Relaxed point defects in Al2MgLiSbTe3 (Cm)

Each is one defect in a periodic cell, named by the atoms that it adds and removes. Nearby atoms may have rearranged, and its site needn't be the most stable one. Unless it was free, the lattice is the bulk crystal's, which may come from another functional.

One Te vacancy (Al12Li6Mg6Sb6Te17, charge +2), relaxed in r2SCAN+rVV10:
47
Lattice="6.0182 -6.5317 7.7355 6.0182 6.5317 7.7355 -8.5432 -6.5317 7.6224" pbc="T T T"
Mg -0.797 -2.592 3.5
Te 0.045 -4.281 5.436
Li 2.745 -4.362 5.822
Li 3.006 -0.002 5.918
Te -3.816 -4.361 7.22
Te 3.479 -2.222 7.321
Te 3.486 2.218 7.32
Al -1.255 -4.375 7.72
Sb -0.551 -6.531 9.075
Sb 6.797 -4.376 9.06
Sb -0.505 -2.234 9.114
Sb 6.794 4.378 9.06
Sb 6.713 -0.004 9.169
Al 2.06 -6.532 9.428
Al -5.18 -4.346 9.435
Al 2.101 -2.146 9.525
Al 2.101 2.142 9.52
Te -4.712 -6.53 10.924
Te 2.53 -8.689 10.992
Te 2.54 -4.378 10.995
Te 2.654 -0.001 11.027
Mg 5.228 -3.94 11.236
Mg -1.952 -6.527 11.501
Mg -1.944 -2.199 11.562
Mg 5.424 0 11.66
Te -1.252 0.001 13.04
Te -1.263 -8.678 13.06
Te -1.255 -4.38 13.066
Te 6.063 -2.249 13.173
Li 1.416 0 13.531
Li 1.405 -8.738 13.553
Li 1.415 -4.328 13.557
Li 8.763 -2.178 13.557
Te 2.201 -6.535 14.959
Te 2.203 -2.169 14.957
Te 9.493 -0.004 14.992
Al -2.483 0 15.337
Al -2.45 -8.699 15.381
Al -2.445 -4.369 15.386
Al 4.764 -2.159 15.457
Al 4.56 -6.536 15.985
Sb 5.511 -4.303 16.847
Al 0.769 -6.532 17.179
Al 0.837 -2.183 17.171
Te 1.348 -8.705 18.643
Te 1.347 -4.357 18.642
Mg 4.073 -4.333 19.296

One Te vacancy (Al12Li6Mg6Sb6Te17, charge -2), relaxed in r2SCAN+rVV10:
47
Lattice="6.0182 -6.5317 7.7355 6.0182 6.5317 7.7355 -8.5432 -6.5317 7.6224" pbc="T T T"
Mg -0.635 -2.104 3.841
Te 0.238 0.003 5.341
Te -0.054 -4.344 5.386
Li 2.69 -4.364 5.744
Li 2.858 0.002 5.894
Te -3.823 -4.261 7.197
Te 3.46 -2.237 7.327
Te 3.465 2.242 7.323
Al -8.504 -6.529 7.652
Al -1.218 -4.319 7.752
Al 6.061 -2.141 7.82
Al 6.065 2.141 7.821
Sb -0.626 -2.065 8.986
Sb -0.536 -6.525 9.093
Sb 6.747 -4.359 9.137
Sb 6.749 4.364 9.131
Sb 6.682 -0.001 9.243
Al -5.195 -4.337 9.441
Al 2.078 -6.523 9.54
Al 1.961 -2.2 9.503
Al 1.974 2.213 9.504
Te -4.587 -6.534 10.888
Te 2.513 0.004 10.979
Te 2.586 -8.656 11.073
Te 2.573 -4.398 11.091
Mg -1.932 -2.254 11.472
Mg -1.845 -6.526 11.578
Mg 5.374 -4.419 11.583
Mg 5.242 0.003 11.6
Te -1.36 0.002 13.019
Te -1.155 -8.697 13.145
Te 5.97 -2.177 13.123
Te -1.137 -4.365 13.156
Li 8.713 -2.16 13.482
Li 1.35 -0.002 13.538
Li 1.67 -8.156 14.007
Li 1.707 -4.924 14.031
Te 2.2 -2.271 14.933
Te 9.466 0.007 15.042
Al 4.373 -6.508 15.085
Al 4.805 -2.201 15.488
Al 0.876 -6.546 16.542
Sb 5.403 -4.444 16.735
Al 0.826 -2.2 17.174
Te 1.351 -8.68 18.547
Te 1.339 -4.395 18.539
Mg 4.073 -4.281 19.205

One Te vacancy (Al12Li6Mg6Sb6Te17, charge -1, atomic moments summing to 0.3 μB), relaxed in r2SCAN+rVV10:
47
Lattice="6.0182 -6.5317 7.7355 6.0182 6.5317 7.7355 -8.5432 -6.5317 7.6224" pbc="T T T"
Mg -0.691 -2.129 3.894
Te 0.026 -4.342 5.398
Te -0.47 0.004 5.633
Li 2.774 -4.364 5.731
Li 2.364 0.002 5.915
Te -3.8 -4.28 7.194
Te 3.479 -2.17 7.274
Te 3.49 2.174 7.272
Al -8.48 -6.529 7.689
Al -1.191 -4.331 7.736
Al 6.079 -2.098 7.854
Al 6.088 2.101 7.856
Sb -0.574 -6.53 9.096
Sb -0.558 -2.178 9.138
Sb 6.724 -4.343 9.179
Sb 7.04 0 9.155
Sb 6.73 4.35 9.177
Al -5.206 -4.321 9.425
Al 2.051 -6.527 9.476
Al 2.049 -2.161 9.466
Al 2.061 2.17 9.467
Te -4.741 -6.524 10.939
Te 2.7 0.002 10.947
Te 2.581 -8.691 10.981
Te 2.575 -4.363 10.982
Mg -1.979 -6.524 11.546
Mg 5.503 -0.001 11.504
Mg 5.322 -4.397 11.63
Mg -1.929 -2.227 11.558
Te -1.272 -8.681 13.121
Te -1.249 -4.379 13.129
Te 6.053 -2.186 13.133
Te -1.271 0.002 13.079
Li 8.8 -2.165 13.467
Li 1.462 -0.001 13.481
Li 1.415 -8.516 13.6
Li 1.439 -4.557 13.615
Te 2.227 -2.248 14.932
Te 9.497 0.004 15.017
Al 4.837 -2.201 15.473
Al 4.246 -6.527 15.818
Al 1.422 -6.529 16.496
Sb 5.474 -4.351 16.875
Al 0.817 -2.2 17.162
Te 1.42 -8.624 18.467
Te 1.412 -4.431 18.468
Mg 4.083 -4.307 19.286

One Sb vacancy (Al12Li6Mg6Sb5Te18, charge +3), relaxed in r2SCAN+rVV10:
47
Lattice="6.0182 -6.5317 7.7355 6.0182 6.5317 7.7355 -8.5432 -6.5317 7.6224" pbc="T T T"
Mg -0.595 -2.2 3.873
Te -0.003 -4.419 5.435
Te -0.062 -0.004 5.449
Li 2.693 -4.311 5.848
Li 2.617 0.004 5.793
Te -3.894 -4.413 7.197
Te 3.531 -2.156 7.179
Te 3.532 2.159 7.189
Al -1.447 -3.781 7.424
Al -8.394 -6.537 7.633
Al -1.21 0.005 7.799
Sb 6.72 -4.369 9.158
Sb -0.511 -2.165 9.201
Sb 6.732 -0.007 9.162
Sb 6.724 4.356 9.152
Al 2.138 -2.173 9.344
Al 2.139 2.174 9.353
Al -5.25 -4.302 9.453
Al 2.851 -6.536 9.614
Te -4.751 -6.536 10.861
Te 2.567 -0.003 10.865
Te 2.618 -8.727 10.961
Te 2.607 -4.34 10.952
Mg 5.258 -0.003 11.524
Mg 5.409 -4.342 11.611
Mg -2.013 -2.189 11.586
Mg -2.353 -6.54 12.129
Te -1.225 -0.005 13.041
Te -1.191 -8.745 13.1
Te -1.201 -4.328 13.097
Te 6.023 -2.122 13.165
Li 1.446 -0.008 13.358
Li 1.462 -4.42 13.546
Li 1.467 -8.658 13.555
Li 8.718 -2.225 13.583
Te 2.119 -2.137 14.929
Te 9.559 -0.001 14.927
Te 2.238 -6.535 15.018
Al 4.572 -2.754 15.155
Al -2.438 -8.721 15.422
Al -2.438 -4.357 15.423
Sb 5.509 -4.357 16.942
Al 0.787 -6.536 17.181
Al 0.77 -2.237 17.189
Te 1.307 -8.702 18.675
Te 1.305 -4.369 18.676
Mg 4.006 -4.352 19.324

One Sb vacancy (Al12Li6Mg6Sb5Te18, charge -3), relaxed in r2SCAN+rVV10:
47
Lattice="6.0182 -6.5317 7.7355 6.0182 6.5317 7.7355 -8.5432 -6.5317 7.6224" pbc="T T T"
Mg -0.841 -2.125 3.76
Te 0.029 -4.246 5.292
Te -0.017 0.023 5.347
Li 2.72 -4.366 5.824
Li 2.715 -0.013 5.804
Te -3.639 -4.395 7.308
Te 3.491 -2.164 7.332
Te 3.463 2.176 7.287
Al -0.814 -5.049 7.741
Al 5.943 -6.543 7.807
Al -1.147 -0.073 7.758
Sb -0.513 -2.419 9.031
Sb 6.77 -0.039 9.111
Sb 6.687 4.308 9.107
Sb 6.751 -4.391 9.225
Al 1.299 -6.233 9.381
Al -5.159 -4.422 9.394
Al 2.013 2.197 9.525
Al 2.07 -2.157 9.574
Te 2.471 -8.663 10.903
Te -4.535 -6.577 10.913
Mg -1.526 -6.839 10.984
Te 2.668 -4.263 11.025
Te 2.653 0.035 11.009
Mg -1.882 -2.291 11.476
Mg 5.443 0.021 11.6
Mg 5.373 -4.142 11.75
Te -1.302 -4.578 12.924
Te -1.258 -8.8 13.05
Te -1.34 -0.09 13.088
Te 5.929 -1.973 13.423
Li 1.475 -8.85 13.502
Li 1.414 -4.321 13.514
Li 8.661 -2.087 13.643
Li 1.387 0.03 13.587
Te 2.245 -6.58 14.943
Te 2.212 -2.155 15.008
Te 9.37 0.059 15.15
Al -2.464 -4.419 15.305
Al -2.442 -8.773 15.394
Al 4.653 -1.186 15.93
Sb 5.468 -4.273 16.707
Al 0.841 -6.562 17.142
Al 0.764 -2.156 17.14
Te 1.383 -4.373 18.615
Te 1.341 -8.736 18.665
Mg 4.187 -4.449 19.167

One Sb vacancy (Al12Li6Mg6Sb5Te18, charge +1), relaxed in r2SCAN+rVV10:
47
Lattice="6.0182 -6.5317 7.7355 6.0182 6.5317 7.7355 -8.5432 -6.5317 7.6224" pbc="T T T"
Al 0.002 -0.01 0.07
Mg -0.94 -2.151 3.829
Te -0.086 -0.003 5.347
Te 0.042 -4.28 5.415
Li 2.736 -4.215 5.766
Li 2.584 -0.013 5.852
Te 3.451 2.207 7.197
Te 3.562 -2.103 7.303
Te -3.303 -4.54 7.486
Al -1.239 -0.126 7.685
Al 6.036 2.163 7.785
Al -0.563 -4.615 7.984
Al 1.661 -6.054 9.142
Sb 6.873 -4.397 9.139
Sb -0.404 -2.19 9.135
Sb 6.743 -0.018 9.148
Sb 6.618 4.32 9.195
Al -5.054 -4.393 9.415
Al 2.06 2.363 9.395
Al 2.18 -1.958 9.533
Te 2.329 -8.413 10.741
Te -4.759 -6.632 10.919
Te 2.643 -4.201 10.915
Te 2.642 0.254 10.985
Mg 5.391 -4.335 11.507
Mg -1.914 -2.154 11.497
Mg 5.371 0.1 11.595
Mg -2.324 -6.659 12.13
Te -1.09 -8.82 13.131
Te -1.286 -4.364 13.055
Te -1.235 -0.039 13.131
Te 5.973 -2.138 13.169
Li 1.42 -4.479 13.413
Li 1.705 -8.952 13.536
Li 8.719 -2.099 13.583
Li 1.493 0.16 13.552
Te 2.194 -6.627 14.923
Te 2.022 -2.208 14.886
Te 9.458 0.129 14.936
Al 4.505 -2.761 15.167
Al -2.395 -8.76 15.434
Sb 5.44 -4.47 16.871
Al 0.808 -6.581 17.136
Al 0.694 -2.274 17.171
Te 1.361 -4.396 18.609
Te 1.353 -8.72 18.661
Mg 4.056 -4.411 19.328

One Sb vacancy (Al12Li6Mg6Sb5Te18, charge -1), relaxed in r2SCAN+rVV10:
47
Lattice="6.0182 -6.5317 7.7355 6.0182 6.5317 7.7355 -8.5432 -6.5317 7.6224" pbc="T T T"
Mg -0.622 -2.244 3.921
Te -0.002 -4.477 5.433
Te 0.11 -0.005 5.399
Li 2.894 -0.004 5.747
Li 2.71 -4.466 5.908
Te -3.846 -4.414 7.181
Te 3.502 -2.208 7.282
Te 3.494 2.203 7.279
Al -1.292 -5.006 7.705
Al -1.149 -0.009 7.726
Al 5.823 -6.537 7.912
Sb -0.564 -2.44 9.004
Sb 6.767 -0.004 9.084
Sb 6.744 -4.36 9.169
Sb 6.734 4.347 9.17
Al -5.183 -4.43 9.408
Al 2.049 -2.24 9.491
Al 2.046 2.237 9.489
Al 1.586 -6.525 9.941
Te -4.263 -6.535 10.826
Te 2.504 0 10.928
Te 2.679 -8.811 11.101
Mg -1.154 -6.531 11.067
Te 2.687 -4.25 11.108
Mg -1.924 -2.2 11.464
Mg 5.302 -0.002 11.476
Mg 5.406 -4.299 11.653
Te -1.248 -8.666 12.98
Te -1.253 -4.397 12.979
Te -1.582 -0.002 13.118
Te 6.019 -2.063 13.161
Li 1.424 -8.75 13.539
Li 1.419 -4.332 13.539
Li 1.166 -0.001 13.479
Li 8.729 -2.063 13.648
Te 2.158 -2.129 14.911
Te 2.261 -6.538 14.95
Al -2.43 -8.719 15.347
Al -2.436 -4.356 15.343
Al 4.717 -1.561 15.429
Te 9.18 0.004 15.386
Sb 5.449 -4.106 16.74
Al 0.831 -6.534 17.143
Al 0.827 -2.105 17.142
Te 1.324 -8.731 18.627
Te 1.32 -4.333 18.624
Mg 4.09 -4.332 19.204

One Sb vacancy (Al12Li6Mg6Sb5Te18, charge +2, atomic moments summing to 0.3 μB), relaxed in r2SCAN+rVV10:
47
Lattice="6.0182 -6.5317 7.7355 6.0182 6.5317 7.7355 -8.5432 -6.5317 7.6224" pbc="T T T"
Mg -0.688 -2.173 3.84
Te 0.016 -4.396 5.407
Te -0.082 -0.001 5.449
Li 2.596 0 5.802
Li 2.707 -4.332 5.891
Te -3.891 -4.407 7.204
Te 3.51 -2.144 7.197
Te 3.507 2.14 7.205
Al -1.43 -3.789 7.405
Al -1.237 -0.002 7.788
Sb 6.701 -4.377 9.144
Sb 6.704 4.369 9.137
Sb -0.522 -2.166 9.185
Sb 6.712 -0.004 9.159
Al -5.27 -4.299 9.449
Al 2.133 -2.184 9.39
Al 2.13 2.185 9.396
Al 3.508 -6.534 9.806
Te -4.767 -6.536 10.862
Te 2.554 -0.001 10.877
Te 2.584 -8.782 10.958
Te 2.582 -4.284 10.951
Mg 5.246 -0.004 11.537
Mg 5.325 -4.359 11.58
Mg -2.014 -2.178 11.567
Mg -2.361 -6.541 12.126
Te -1.194 -0.002 13.021
Te -1.214 -8.755 13.096
Te -1.223 -4.321 13.093
Te 6.042 -2.138 13.146
Li 1.465 -0.006 13.372
Li 1.471 -8.675 13.503
Li 1.464 -4.408 13.494
Li 8.733 -2.204 13.628
Te 2.116 -2.144 14.93
Te 2.203 -6.538 15.001
Te 9.53 0 14.956
Al 4.583 -2.747 15.135
Al -2.438 -0.003 15.317
Al -2.459 -8.725 15.422
Al -2.461 -4.349 15.422
Sb 5.494 -4.366 16.917
Al 0.767 -6.537 17.176
Al 0.749 -2.242 17.183
Te 1.29 -8.699 18.68
Te 1.288 -4.373 18.678
Mg 4.004 -4.361 19.299

One Sb vacancy (Al12Li6Mg6Sb5Te18, charge -2, atomic moments summing to 0.3 μB), relaxed in r2SCAN+rVV10:
47
Lattice="6.0182 -6.5317 7.7355 6.0182 6.5317 7.7355 -8.5432 -6.5317 7.6224" pbc="T T T"
Al -0.021 -0.013 0.093
Mg -0.854 -2.22 3.851
Te -0.007 -0.019 5.346
Te -0.02 -4.355 5.461
Li 2.694 -4.305 5.817
Li 2.728 0.001 5.81
Te 3.499 -2.131 7.335
Te 3.434 2.222 7.259
Te -3.499 -4.461 7.403
Al -1.172 -0.074 7.731
Al -0.706 -5.233 8.009
Sb -0.491 -2.389 9.056
Sb 6.754 -0.023 9.109
Sb 6.791 -4.366 9.178
Sb 6.645 4.286 9.151
Al 1.595 -6.096 9.344
Al -5.13 -4.425 9.403
Al 1.993 2.315 9.475
Al 2.075 -2.056 9.569
Te 2.434 -8.518 10.868
Te -4.559 -6.608 10.905
Mg -1.632 -6.781 10.964
Te 2.686 -4.185 11.037
Te 2.617 0.167 10.99
Mg -1.887 -2.249 11.482
Mg 5.405 0.039 11.587
Mg 5.412 -4.23 11.673
Te -1.348 -4.557 12.904
Te -1.224 -8.755 13.021
Te -1.316 -0.072 13.107
Te 5.904 -2.046 13.325
Li 1.519 -8.917 13.53
Li 1.358 -4.398 13.488
Li 8.644 -2.055 13.611
Li 1.405 0.081 13.601
Te 2.231 -6.609 14.936
Te 2.105 -2.204 14.957
Te 9.438 0.098 15.08
Al -2.488 -4.41 15.298
Al -2.432 -8.741 15.365
Al 4.613 -1.584 15.756
Sb 5.409 -4.238 16.739
Al 0.826 -6.564 17.141
Al 0.725 -2.187 17.149
Te 1.359 -4.375 18.621
Te 1.338 -8.724 18.666
Mg 4.137 -4.428 19.226

One Mg vacancy (Al12Li6Mg5Sb6Te18, charge -2), relaxed in r2SCAN+rVV10:
47
Lattice="6.0182 -6.5317 7.7355 6.0182 6.5317 7.7355 -8.5432 -6.5317 7.6224" pbc="T T T"
Al 0.058 -0.001 0.074
Mg -0.678 -2.184 3.839
Te -0.026 -4.359 5.419
Te 0.029 0.001 5.387
Li 2.805 0.002 5.722
Li 2.699 -4.338 5.826
Te -3.804 -4.318 7.221
Te 3.505 -2.17 7.299
Te 3.5 2.175 7.296
Al -1.201 0 7.722
Al -1.204 -4.436 7.794
Sb -0.548 -2.182 9.097
Sb 6.753 0.001 9.119
Sb 6.761 -4.35 9.16
Sb 6.761 4.349 9.159
Sb -0.664 -6.532 9.33
Al 1.96 -6.528 9.436
Al -5.182 -4.442 9.457
Al 2.069 -2.182 9.472
Al 2.069 2.182 9.472
Te -4.427 -6.529 10.873
Te 2.595 -8.703 10.964
Te 2.596 -4.355 10.97
Te 2.617 0 10.977
Mg 5.341 -4.347 11.575
Mg -1.9 -2.25 11.588
Mg 5.385 0.002 11.558
Te -1.387 -8.548 12.973
Te -1.386 -4.516 12.971
Te -1.279 0.001 13.082
Te 5.994 -2.169 13.153
Li 1.273 -8.713 13.494
Li 1.273 -4.348 13.499
Li 8.718 -2.187 13.561
Li 1.434 0.001 13.555
Te 2.219 -6.531 14.938
Te 2.214 -2.208 14.959
Te 9.491 0.004 15.02
Al -2.389 -8.73 15.323
Al -2.392 -4.336 15.32
Al 4.815 -2.098 15.529
Sb 5.471 -4.35 16.833
Al 0.815 -6.529 17.152
Al 0.836 -2.085 17.194
Te 1.363 -8.712 18.632
Te 1.364 -4.346 18.633
Mg 4.119 -4.28 19.323

One Mg vacancy (Al12Li6Mg5Sb6Te18, charge -1, atomic moments summing to 0.6 μB), relaxed in r2SCAN+rVV10:
47
Lattice="6.0182 -6.5317 7.7355 6.0182 6.5317 7.7355 -8.5432 -6.5317 7.6224" pbc="T T T"
Mg -0.677 -2.187 3.841
Te -0.016 -4.357 5.424
Te 0.034 0.003 5.381
Li 2.798 0 5.714
Li 2.695 -4.341 5.829
Te -3.8 -4.326 7.218
Te 3.485 -2.167 7.294
Te 3.484 2.166 7.292
Al -8.51 -6.531 7.656
Al -1.195 -0.002 7.709
Al -1.203 -4.441 7.78
Sb 6.766 -4.361 9.146
Sb -0.536 -2.19 9.096
Sb 6.761 4.36 9.145
Sb 6.753 0.002 9.159
Sb -0.665 -6.533 9.351
Al 1.966 -6.527 9.443
Al -5.174 -4.442 9.45
Al 2.077 -2.18 9.488
Al 2.076 2.182 9.485
Te -4.44 -6.53 10.873
Te 2.603 -8.703 10.962
Te 2.604 -4.356 10.968
Te 2.615 0.001 10.981
Mg -1.927 -2.27 11.542
Mg 5.343 -4.339 11.576
Mg 5.368 0.003 11.589
Te -1.35 -8.519 13.017
Te -1.352 -4.55 13.012
Te -1.282 0.003 13.056
Te 6.005 -2.169 13.158
Li 1.332 -8.7 13.49
Li 1.326 -4.36 13.493
Li 1.435 0 13.542
Li 8.716 -2.188 13.565
Te 2.228 -6.531 14.95
Te 2.218 -2.205 14.955
Te 9.475 0.003 15.013
Al -2.439 -4.357 15.345
Al -2.44 -8.702 15.352
Al 4.815 -2.092 15.515
Sb 5.481 -4.344 16.828
Al 0.826 -6.529 17.16
Al 0.839 -2.083 17.184
Te 1.347 -8.721 18.637
Te 1.341 -4.336 18.636
Mg 4.086 -4.259 19.272

One Al vacancy (Al11Li6Mg6Sb6Te18, charge -3), relaxed in r2SCAN+rVV10:
47
Lattice="6.0182 -6.5317 7.7355 6.0182 6.5317 7.7355 -8.5432 -6.5317 7.6224" pbc="T T T"
Mg -0.825 -2.249 3.812
Te -0.089 0.003 5.31
Te 0.019 -4.332 5.43
Li 2.626 0.003 5.836
Li 2.745 -4.445 5.928
Te -3.781 -4.347 7.272
Te 3.438 -2.149 7.304
Te 3.438 2.154 7.305
Al -1.231 0.005 7.681
Al -1.157 -4.476 7.831
Al 6.036 -2.186 7.769
Al 6.036 2.189 7.769
Sb -0.169 -6.525 9.123
Sb 6.706 -4.368 9.136
Sb -0.537 -2.158 9.052
Sb 6.731 0.003 9.142
Sb 6.709 4.373 9.133
Al -5.246 -4.349 9.418
Al 2.078 -2.197 9.58
Al 2.08 2.204 9.583
Te -4.676 -6.527 10.922
Te 2.535 -8.772 10.984
Te 2.532 -4.281 10.983
Te 2.661 0.002 10.983
Mg -1.851 -6.529 11.302
Mg 5.19 -4.277 11.549
Mg -1.892 -2.146 11.498
Mg 5.406 0.001 11.638
Te -1.329 -8.682 13.042
Te -1.334 -4.374 13.042
Te -1.144 0.005 13.059
Te 6.037 -2.193 13.169
Li 1.422 -8.784 13.455
Li 1.418 -4.271 13.452
Li 1.531 0.003 13.534
Li 8.765 -2.081 13.665
Te 2.169 -6.526 14.921
Te 2.239 -2.178 15.008
Te 9.505 0.004 15.103
Al 4.862 -2.048 15.571
Sb 5.484 -4.364 16.792
Al 0.804 -6.528 17.145
Al 0.774 -2.174 17.155
Te 1.345 -8.696 18.657
Te 1.345 -4.36 18.656
Mg 4.125 -4.377 19.235
Al 3.455 -6.53 23.041

One Al vacancy (Al11Li6Mg6Sb6Te18, charge -2, atomic moments summing to 0.5 μB), relaxed in r2SCAN+rVV10:
47
Lattice="6.0182 -6.5317 7.7355 6.0182 6.5317 7.7355 -8.5432 -6.5317 7.6224" pbc="T T T"
Mg -0.878 -2.194 3.783
Te -0.08 0.004 5.309
Te 0.039 -4.3 5.365
Li 2.636 0.002 5.829
Li 2.758 -4.403 5.899
Te -3.723 -4.391 7.293
Te 3.46 -2.145 7.307
Te 3.459 2.153 7.305
Al -1.089 -4.35 7.735
Al -1.238 0.001 7.661
Al 6.05 -2.195 7.796
Al 6.05 2.195 7.796
Sb -0.404 -6.531 9.106
Sb 6.715 -4.386 9.149
Sb -0.511 -2.127 9.068
Sb 6.739 0.001 9.147
Sb 6.705 4.393 9.144
Al -5.224 -4.364 9.433
Al 2.102 -2.186 9.575
Al 2.093 2.198 9.569
Te 2.465 -8.735 10.946
Te -4.607 -6.531 10.934
Te 2.493 -4.309 10.952
Te 2.644 0.009 11.002
Mg -1.815 -6.529 11.534
Mg 5.163 -4.312 11.531
Mg -1.904 -2.149 11.498
Mg 5.387 0.008 11.618
Te -1.264 -8.733 13.092
Te -1.262 -4.324 13.093
Te 6.061 -2.204 13.113
Te -1.236 0.006 13.082
Li 1.479 -8.821 13.476
Li 1.485 -4.26 13.472
Li 1.462 0.002 13.533
Li 8.778 -2.121 13.639
Te 2.172 -6.54 14.913
Te 2.271 -2.149 15.021
Te 9.394 0.007 15.081
Al 4.903 -2.173 15.472
Al 11.913 0.006 15.455
Sb 5.498 -4.395 16.799
Al 0.809 -6.532 17.14
Al 0.783 -2.164 17.169
Te 1.346 -8.705 18.648
Te 1.344 -4.355 18.643
Mg 4.111 -4.375 19.231

One interstitial Te atom (Al12Li6Mg6Sb6Te19, charge -2), relaxed in r2SCAN+rVV10:
49
Lattice="6.0182 -6.5317 7.7355 6.0182 6.5317 7.7355 -8.5432 -6.5317 7.6224" pbc="T T T"
Al 0.059 0.039 0.076
Mg -0.615 -2.159 3.808
Te -0.054 -4.356 5.405
Te 0.113 -0.029 5.434
Li 2.909 0.079 5.656
Li 2.661 -4.362 5.802
Te 3.477 -2.152 7.26
Te -3.814 -4.359 7.407
Te 3.194 2.165 7.574
Al -1.213 -4.357 7.775
Al -1.146 -0.033 7.765
Sb 6.603 0.083 9
Sb 6.599 4.272 8.998
Sb -0.556 -6.517 9.193
Sb 6.866 -4.357 9.22
Sb -0.554 -2.198 9.196
Al 2.07 -6.561 9.47
Al 2.073 -2.153 9.47
Al -5.079 -4.36 9.761
Al 1.969 2.174 9.791
Te -4.759 -7.044 10.562
Te 2.765 -4.357 10.837
Te 2.596 -8.642 11.131
Te 2.595 -0.071 11.131
Mg 5.403 -0.023 11.543
Mg 5.477 -4.356 11.632
Mg -2.024 -6.361 11.658
Mg -2.033 -2.355 11.659
Te -3.93 -4.364 12.176
Te -1.347 -8.708 13.054
Te -1.353 -0.003 13.052
Te 6.133 -2.151 13.17
Te -0.685 -4.356 13.309
Li 1.924 -4.361 13.359
Li 8.928 -2.272 13.396
Li 1.349 -8.762 13.645
Li 1.343 0.046 13.643
Te 2.348 -6.505 14.76
Te 2.344 -2.213 14.755
Te 9.492 -0.038 14.996
Al -2.641 -4.356 15.158
Al -2.462 -8.749 15.436
Al 4.868 -2.151 15.498
Al 0.693 -6.296 16.789
Al 0.69 -2.421 16.782
Sb 5.41 -4.356 16.905
Te 1.256 -8.206 18.305
Te 1.211 -4.357 18.49
Mg 3.905 -4.355 19.25

One interstitial Te atom (Al12Li6Mg6Sb6Te19, charge -1, atomic moments summing to 0.6 μB), loosely relaxed in r2SCAN+rVV10:
49
Lattice="6.0182 -6.5317 7.7355 6.0182 6.5317 7.7355 -8.5432 -6.5317 7.6224" pbc="T T T"
Mg -0.601 -2.159 3.854
Te -0.028 -4.354 5.425
Te 0.095 -0.009 5.438
Li 2.835 0.034 5.696
Li 2.68 -4.36 5.835
Te -3.806 -4.36 7.345
Te 3.474 -2.151 7.279
Te 3.328 2.172 7.476
Al -8.49 -6.522 7.685
Al 5.981 2.172 7.706
Al -1.204 -4.356 7.778
Al -1.144 -0.011 7.762
Sb 6.677 0.044 9.089
Sb 6.675 4.307 9.083
Sb -0.556 -6.524 9.176
Sb 6.764 -4.357 9.198
Sb -0.555 -2.185 9.174
Al 2.07 -6.555 9.488
Al 2.071 -2.152 9.485
Al -5.199 -4.35 9.569
Al 2.059 2.178 9.707
Te -4.812 -7.098 10.677
Te 2.704 -4.352 10.881
Te 2.627 -8.658 11.096
Te 2.626 -0.049 11.094
Mg -2.039 -6.425 11.595
Mg 5.422 -4.354 11.639
Mg -2.042 -2.299 11.594
Mg 5.414 -0.021 11.591
Te -4.074 -4.389 11.854
Te -1.317 -8.693 13.069
Te -1.318 -0.022 13.067
Te 6.122 -2.17 13.173
Te -0.881 -4.355 13.29
Li 1.755 -4.355 13.385
Li 8.862 -2.229 13.428
Li 1.371 -8.75 13.605
Li 1.368 0.037 13.6
Te 2.332 -6.5 14.784
Te 2.345 -2.208 14.77
Te 9.489 -0.037 15.016
Al -2.47 -8.723 15.423
Al 4.884 -2.171 15.498
Al 0.758 -6.251 16.838
Al 0.758 -2.475 16.81
Sb 5.483 -4.358 16.893
Te 1.236 -8.169 18.416
Te 1.306 -4.352 18.55
Mg 4.021 -4.358 19.266

One interstitial Sb atom (Al12Li6Mg6Sb7Te18, charge +1), loosely relaxed in r2SCAN+rVV10:
49
Lattice="6.0182 -6.5317 7.7355 6.0182 6.5317 7.7355 -8.5432 -6.5317 7.6224" pbc="T T T"
Mg -0.584 -2.182 3.838
Te 0.147 -4.326 5.395
Te 0.022 0.018 5.393
Li 2.794 -4.339 5.894
Li 2.603 -0.09 6.156
Te -3.615 -4.233 7.083
Te 3.528 -2.237 7.47
Te 3.194 2.2 7.509
Al -8.389 -6.513 7.699
Al -1.063 -4.297 7.709
Al -1.166 0.075 7.729
Al 5.773 2.184 7.762
Sb -0.482 -6.507 9.06
Sb -0.48 -2.112 9.081
Sb 6.68 0.09 9.064
Sb 6.72 4.287 9.063
Sb 6.912 -4.354 9.214
Al -5.022 -3.878 9.191
Al 2.13 -6.518 9.48
Al 2.108 -2.133 9.63
Al 1.974 2.215 9.758
Te 2.672 -8.617 11.043
Te 2.626 -4.361 11.018
Te 2.642 0.022 11.138
Te -4.558 -7.665 11.421
Mg -1.833 -6.932 11.44
Mg -2.026 -1.971 11.369
Sb -4.792 -4.896 11.566
Mg 5.404 -4.324 11.597
Mg 5.421 0.056 11.585
Te -2.116 -4.436 12.746
Te 6.057 -2.146 13.125
Te -1.179 -0.044 13.11
Te -1.047 -8.826 13.244
Li 1.597 -8.581 13.51
Li 1.447 -4.237 13.455
Li 8.739 -2.178 13.601
Li 1.456 0.074 13.619
Te 2.26 -6.394 14.851
Te 2.256 -2.12 14.936
Te 9.598 0.012 15.045
Al -2.418 -8.723 15.483
Al 4.868 -2.166 15.454
Al 0.746 -6.32 16.939
Sb 5.423 -4.309 16.918
Al 0.776 -2.423 17.028
Te 1.254 -8.271 18.574
Te 1.366 -4.464 18.657
Mg 4.1 -4.371 19.357
